Relaxed structures: P6222 NbGe2(0001) on F-43m ZnTe(110)

5 cells of NbGe2(0001) on 4 of ZnTe(110), with [1-100] along [1-10]; the film is strained by +0.2% and −1.8% in the plane and +0.6% along its normal. The learned potential PET-MAD placed the film on the substrate, for up to three pairs of terminations. DFT then relaxed up to 6 Å on each side of the interface, with the rest of the substrate held and the rest of the film rigid, and the same atoms of each slab alone.

The interface (60 Ge, 30 Nb, 36 Te and 36 Zn atoms), relaxed in r2SCAN+rVV10:
162
Lattice="-8.606 0 0 -4.303 -12.1707 0 0 0 44.8" pbc="T T F"
Te -10.761 -7.771 6.794
Te -6.458 -7.771 6.794
Te -6.458 -1.685 6.794
Te -2.155 -1.685 6.794
Zn -8.611 -6.551 7.522
Zn -4.308 -6.551 7.522
Zn -8.611 -0.466 7.522
Zn -4.308 -0.466 7.522
Zn -10.759 -9.112 9.054
Zn -6.456 -9.112 9.054
Zn -6.456 -3.026 9.054
Zn -2.153 -3.026 9.054
Te -8.609 -10.642 9.159
Te -4.306 -10.642 9.159
Te -8.609 -4.557 9.159
Te -4.306 -4.557 9.159
Te -10.757 -7.623 11.263
Te -6.454 -7.623 11.263
Zn -8.605 -6.096 11.306
Zn -4.302 -6.096 11.306
Te -6.454 -1.538 11.263
Te -2.151 -1.538 11.263
Zn -8.605 -0.011 11.306
Zn -4.302 -0.011 11.306
Te -8.606 -10.649 13.429
Te -4.303 -10.649 13.429
Zn -10.758 -9.128 13.429
Zn -6.455 -9.128 13.429
Te -8.606 -4.564 13.429
Te -4.303 -4.564 13.429
Zn -6.455 -3.043 13.429
Zn -2.151 -3.043 13.429
Te -10.758 -7.607 15.58
Te -6.455 -7.607 15.58
Zn -8.606 -6.085 15.58
Zn -4.303 -6.085 15.58
Te -6.455 -1.521 15.58
Te -2.151 -1.521 15.58
Zn -4.303 0 15.58
Zn 0 0 15.58
Te -8.606 -10.649 17.732
Te -4.303 -10.649 17.732
Zn -10.758 -9.128 17.732
Zn -6.455 -9.128 17.732
Te -8.606 -4.564 17.732
Te -4.303 -4.564 17.732
Zn -6.455 -3.043 17.732
Zn -2.151 -3.043 17.732
Zn -8.662 -12.133 19.912
Zn -4.302 -12.146 19.895
Te -10.759 -7.612 19.865
Te -6.475 -7.61 19.876
Zn -8.627 -6.086 19.878
Zn -4.304 -6.118 19.858
Te -6.481 -1.519 19.863
Te -2.181 -1.445 19.853
Zn -6.504 -3.207 21.873
Zn -2.217 -2.997 21.935
Te -4.31 -10.61 22.041
Zn -6.511 -9.198 21.991
Zn -10.79 -9.083 22.026
Te -8.729 -4.556 22.011
Te -4.286 -4.567 21.969
Te -8.676 -10.645 22.105
Te -6.567 -7.449 23.932
Te -6.422 -1.775 24.021
Zn -8.368 -0.032 24.087
Te -2.08 -1.432 24.178
Zn -4.412 -0.053 24.223
Te -10.953 -7.631 24.28
Zn -8.693 -5.917 24.301
Zn -4.514 -5.828 24.288
Ge -5.17 -4.555 26.322
Ge -8.299 -4.636 26.387
Ge -12.473 -11.886 26.529
Ge -9.635 -11.741 26.491
Ge -5.406 -9.723 26.621
Ge -8.12 -9.612 26.639
Ge -0.937 -2.401 26.691
Nb -6.851 -12.083 26.756
Nb -11.094 -9.5 26.832
Nb -6.783 -7.286 26.757
Ge -9.522 -7.182 26.841
Ge -3.977 -2.328 26.767
Ge -4.065 -7.134 26.858
Nb -6.764 -2.314 26.852
Nb -2.466 -4.779 26.962
Nb -6.776 -4.727 28.824
Nb -11.087 -12.062 28.909
Ge -5.326 -12.066 28.9
Ge -8.271 -12.012 28.931
Ge -9.595 -9.631 28.942
Ge -3.983 -9.578 28.933
Ge -8.202 -7.156 29.017
Ge -5.372 -7.211 29.017
Nb -11.086 -7.144 29.015
Ge -9.569 -4.768 29
Ge -3.99 -4.733 28.99
Ge -8.25 -2.266 28.991
Ge -5.303 -2.321 28.977
Nb -2.457 -2.346 28.979
Nb -6.787 -9.596 29.071
Ge -7.542 -10.866 31.248
Ge -10.345 -10.825 31.213
Nb -4.636 -10.841 31.239
Ge -3.228 -8.417 31.238
Ge -7.508 -5.94 31.232
Ge -6.047 -3.543 31.215
Ge -3.226 -3.54 31.243
Ge -7.521 -1.089 31.231
Ge -1.733 -1.083 31.23
Nb -8.917 -8.397 31.263
Ge -6.023 -8.401 31.283
Ge -10.33 -5.953 31.259
Nb -4.622 -5.97 31.276
Nb -8.925 -3.522 31.266
Nb -4.631 -1.104 31.259
Ge -12.533 -12.075 33.516
Nb -6.782 -12.052 33.526
Ge -9.637 -12.032 33.517
Nb -11.085 -9.618 33.526
Ge -8.23 -9.64 33.516
Ge -5.334 -9.598 33.517
Ge -9.637 -7.164 33.517
Nb -6.782 -7.184 33.526
Ge -3.927 -7.206 33.516
Ge -8.23 -4.772 33.516
Nb -2.479 -4.75 33.526
Ge -5.334 -4.73 33.517
Nb -6.782 -2.316 33.526
Ge -3.927 -2.338 33.516
Ge -1.031 -2.296 33.517
Nb -11.086 -12.054 35.727
Nb -6.783 -9.62 35.727
Nb -11.086 -7.185 35.727
Nb -6.783 -4.751 35.727
Nb -2.48 -2.317 35.727
Ge -5.346 -12.098 35.798
Ge -8.214 -12.014 35.795
Ge -9.649 -9.664 35.798
Ge -3.911 -9.579 35.795
Ge -5.346 -7.23 35.798
Ge -8.214 -7.145 35.795
Ge -9.649 -4.796 35.798
Ge -3.911 -4.711 35.795
Ge -5.346 -2.362 35.798
Ge -8.214 -2.277 35.795
Nb -4.627 -10.833 37.918
Nb -8.93 -8.399 37.918
Nb -4.627 -5.965 37.918
Nb -8.93 -3.531 37.918
Nb -4.627 -1.097 37.918
Ge -10.415 -10.862 38.141
Ge -7.448 -10.805 38.136
Ge -6.112 -8.428 38.141
Ge -3.145 -8.371 38.136
Ge -10.415 -5.994 38.141
Ge -7.448 -5.936 38.136
Ge -6.112 -3.56 38.141
Ge -3.145 -3.502 38.136
Ge -7.448 -1.068 38.136
Ge -1.809 -1.125 38.141

The strained slab of P6222 NbGe2(0001) alone (60 Ge and 30 Nb atoms), relaxed in r2SCAN+rVV10:
90
Lattice="-8.606 0 0 -4.303 -12.1707 0 0 0 25.6" pbc="T T F"
Ge -9.783 -12.064 6.997
Ge -12.49 -12.03 6.998
Ge -8.187 -9.596 6.998
Ge -5.48 -9.63 6.997
Ge -9.783 -7.196 6.997
Ge -3.884 -7.162 6.998
Ge -5.48 -4.762 6.997
Ge -8.187 -4.728 6.998
Ge -3.884 -2.294 6.998
Ge -1.177 -2.327 6.997
Nb -6.834 -12.047 7.247
Nb -11.137 -9.613 7.247
Nb -6.834 -7.179 7.247
Nb -2.531 -4.745 7.247
Nb -6.834 -2.311 7.247
Ge -5.335 -12.077 9.331
Ge -8.332 -12.02 9.331
Ge -9.638 -9.643 9.331
Ge -4.029 -9.586 9.331
Ge -8.332 -7.151 9.331
Ge -5.335 -7.208 9.331
Ge -9.638 -4.774 9.331
Ge -4.029 -4.717 9.331
Ge -8.332 -2.283 9.331
Ge -5.335 -2.34 9.331
Nb -11.137 -12.048 9.444
Nb -6.834 -9.614 9.444
Nb -11.137 -7.18 9.444
Nb -6.834 -4.745 9.444
Nb -2.531 -2.311 9.444
Ge -7.583 -10.856 11.65
Ge -3.28 -8.422 11.65
Ge -7.583 -5.988 11.65
Ge -3.28 -3.553 11.65
Ge -7.583 -1.119 11.65
Ge -10.387 -10.808 11.65
Nb -4.683 -10.832 11.653
Nb -8.986 -8.398 11.653
Ge -6.085 -8.374 11.65
Nb -4.683 -5.964 11.653
Ge -10.387 -5.94 11.65
Nb -8.986 -3.53 11.653
Ge -6.085 -3.506 11.65
Nb -4.683 -1.096 11.653
Ge -1.782 -1.072 11.65
Ge -12.587 -12.072 13.925
Ge -9.691 -12.03 13.926
Nb -6.836 -12.05 13.935
Nb -11.139 -9.616 13.935
Ge -8.284 -9.638 13.925
Ge -5.388 -9.596 13.926
Ge -9.691 -7.161 13.926
Nb -6.836 -7.182 13.935
Ge -3.981 -7.204 13.925
Ge -8.284 -4.77 13.925
Ge -5.388 -4.727 13.926
Nb -2.533 -4.748 13.935
Nb -6.836 -2.313 13.935
Ge -3.981 -2.336 13.925
Ge -1.085 -2.293 13.926
Nb -11.14 -12.051 16.136
Nb -6.837 -9.617 16.136
Nb -11.14 -7.183 16.136
Nb -6.837 -4.749 16.136
Nb -2.534 -2.315 16.136
Ge -5.4 -12.096 16.207
Ge -8.268 -12.011 16.204
Ge -9.703 -9.662 16.207
Ge -3.965 -9.577 16.204
Ge -5.4 -7.228 16.207
Ge -8.268 -7.143 16.204
Ge -9.703 -4.793 16.207
Ge -3.965 -4.709 16.204
Ge -5.4 -2.359 16.207
Ge -8.268 -2.275 16.204
Nb -4.681 -10.831 18.327
Nb -8.984 -8.397 18.327
Nb -4.681 -5.963 18.327
Nb -8.984 -3.529 18.327
Nb -4.681 -1.094 18.327
Ge -10.469 -10.86 18.549
Ge -7.502 -10.802 18.545
Ge -6.166 -8.425 18.549
Ge -3.2 -8.368 18.545
Ge -10.469 -5.991 18.549
Ge -7.502 -5.934 18.545
Ge -6.166 -3.557 18.549
Ge -3.2 -3.5 18.545
Ge -7.502 -1.066 18.545
Ge -1.863 -1.123 18.549
